Relaxed structures: Au3In2 with Cu on 6 of 12 Au sites

The cell and atoms relaxed within their starting symmetry. The learned potential PET-MAD chose the sites of any additives.

The crystal (Au6Cu6In8), relaxed in r2SCAN:
{"group": "P-1", "cell": {"a": 7.001, "b": 7.169, "c": 8.72, "alpha": 107.0, "beta": 106.26, "gamma": 102.94}, "sites": [["Au", "2i", 0.0643, 0.2241, 0.043], ["Au", "2i", 0.119, 0.2821, 0.6155], ["Au", "2i", 0.4379, 0.2714, 0.4462], ["Cu", "2i", 0.0139, 0.0312, 0.2758], ["Cu", "2i", 0.3699, 0.2285, 0.8945], ["Cu", "2i", 0.4764, 0.4755, 0.2184], ["In", "2i", 0.1397, 0.4771, 0.3786], ["In", "2i", 0.2189, 0.5519, 0.9531], ["In", "2i", 0.3037, 0.9695, 0.5728], ["In", "2i", 0.3668, 0.0211, 0.108]]}
